Relaxed crystal structures

LuB3O6 (Pca21), relaxed in r2SCAN:
{"group": "Pca2_1", "cell": {"a": 18.118, "b": 4.367, "c": 4.212}, "sites": [["Lu", "4a", 0.1671, 0.6918, 0.52], ["B", "4a", 0.0739, 0.1715, -0.0676], ["B", "4a", 0.999, 0.6758, -0.0959], ["B", "4a", 0.2125, 0.1596, -0.0106], ["O", "4a", 0.1462, 0.2764, 0.8297], ["O", "4a", 0.0644, 0.8536, 0.8392], ["O", "4a", 0.0685, 0.223, 0.2699], ["O", "4a", 0.0147, 0.363, 0.7637], ["O", "4a", 0.2223, 0.2752, 0.3105], ["O", "4a", 0.2097, 0.8287, 1.0007]]}

LuAlO3 (R-3c), relaxed in r2SCAN:
{"group": "R-3c", "cell": {"a": 5.225, "c": 12.523}, "sites": [["Lu", "6a", 0, 0, 0.25], ["Al", "6b", 0, 0, 0], ["O", "18e", 0.5832, 0, 0.25]]}
